Relaxed point defects in ScBe3N3 (P63/mmc)

Each is one defect in a periodic cell, named by the atoms that it adds and removes. Nearby atoms may have rearranged, and its site needn't be the most stable one. Unless it was free, the lattice is the bulk crystal's, which may come from another functional.

One N vacancy (Be54N53Sc18), relaxed in r2SCAN:
125
Lattice="-8.9065 0 0 4.4533 -7.7133 0 0 0 14.8954" pbc="T T T"
Sc 0 -5.141 0.021
Sc -1.483 -2.572 0.021
Sc 1.483 -2.572 0.021
N -1.499 -6.011 1.36
N 1.499 -6.011 1.36
N -5.92 -3.435 1.36
N -2.986 -3.435 1.36
N 0 -3.428 1.39
N -4.453 -0.857 1.362
N -7.419 -0.839 1.36
N -1.487 -0.839 1.36
Be -2.763 -6.975 2.116
Be 2.763 -6.975 2.116
Be 0 -6.873 2.083
Be -1.52 -4.306 2.085
Be 1.52 -4.306 2.085
Be -4.453 -4.048 2.116
Be -5.923 -1.706 2.083
Be -2.983 -1.706 2.083
Be 0 -1.673 2.085
Be -4.453 -5.999 3.62
Be 0 -3.428 3.647
N -2.964 -6.859 3.722
N 0 -6.857 3.738
N 2.964 -6.859 3.722
N -4.453 -4.279 3.722
N -1.482 -4.284 3.736
N 1.482 -4.284 3.736
N -5.937 -1.714 3.738
N -2.969 -1.714 3.738
N 0 -1.717 3.736
Be -1.475 -5.987 3.816
Be 1.475 -5.987 3.816
Be -5.953 -3.426 3.816
Be -2.953 -3.426 3.816
Be -7.428 -0.872 3.816
Be -4.453 -0.857 3.765
Be -1.479 -0.872 3.816
Be 0 -6.864 5.392
Be -2.99 -6.844 5.381
Be 2.99 -6.844 5.381
Be -4.453 -4.31 5.381
Be -1.461 -4.271 5.39
Be 1.461 -4.271 5.39
Be -5.931 -1.71 5.392
Be -2.975 -1.71 5.392
Be 0 -1.741 5.39
N -4.453 -5.999 6.091
N -1.484 -5.998 6.07
N 1.484 -5.998 6.07
N -5.939 -3.428 6.07
N -2.968 -3.428 6.07
N 0 -3.428 6.109
N -7.423 -0.858 6.07
N -4.453 -0.857 6.085
N -1.484 -0.858 6.07
Sc -1.486 -7.712 7.446
Sc 1.486 -7.712 7.446
Sc -2.968 -5.142 7.447
Sc 2.968 -5.142 7.447
Sc -4.453 -2.573 7.446
Sc 0 -0.001 7.447
Sc 0 -5.143 7.455
Sc -1.485 -2.571 7.455
Sc 1.485 -2.571 7.455
N -2.968 -6.857 8.8
N 0 -6.858 8.805
N 2.968 -6.857 8.8
N -4.453 -4.285 8.8
N -1.486 -4.286 8.811
N 1.486 -4.286 8.811
N -5.936 -1.713 8.805
N -2.97 -1.713 8.805
N 0 -1.713 8.811
Be -4.453 -5.999 9.514
Be -1.49 -6.004 9.512
Be 1.49 -6.004 9.512
Be -5.931 -3.43 9.512
Be -2.975 -3.43 9.512
Be 0 -3.428 9.515
Be -7.421 -0.85 9.512
Be -4.453 -0.857 9.508
Be -1.486 -0.85 9.512
Be 0 -6.856 11.15
Be -1.485 -4.286 11.141
Be 1.485 -4.286 11.141
Be -5.938 -1.714 11.15
Be -2.969 -1.714 11.15
Be 0 -1.713 11.141
Be -2.97 -6.856 11.177
Be 2.97 -6.856 11.177
N -4.453 -5.999 11.168
N -1.484 -5.999 11.165
N 1.484 -5.999 11.165
Be -4.453 -4.287 11.177
N -5.938 -3.428 11.165
N -2.968 -3.428 11.165
N 0 -3.428 11.17
N -7.422 -0.857 11.165
N -4.453 -0.857 11.161
N -1.484 -0.857 11.165
Be -4.453 -5.999 12.823
Be -1.469 -5.998 12.816
Be 1.469 -5.998 12.816
Be -5.946 -3.415 12.816
Be -2.96 -3.415 12.816
Be 0 -3.428 12.828
Be -7.415 -0.871 12.816
Be -4.453 -0.857 12.809
Be -1.491 -0.871 12.816
N -2.97 -6.856 13.526
N 0 -6.851 13.526
N 2.97 -6.856 13.526
N -4.453 -4.286 13.526
N -1.482 -4.284 13.546
N 1.482 -4.284 13.546
N -5.942 -1.717 13.526
N -2.965 -1.717 13.526
N 0 -1.716 13.546
Sc -2.948 -5.13 14.853
Sc 2.948 -5.13 14.853
Sc -4.453 -2.568 14.866
Sc -5.935 -0.002 14.866
Sc -2.972 -0.002 14.866
Sc 0 -0.024 14.853
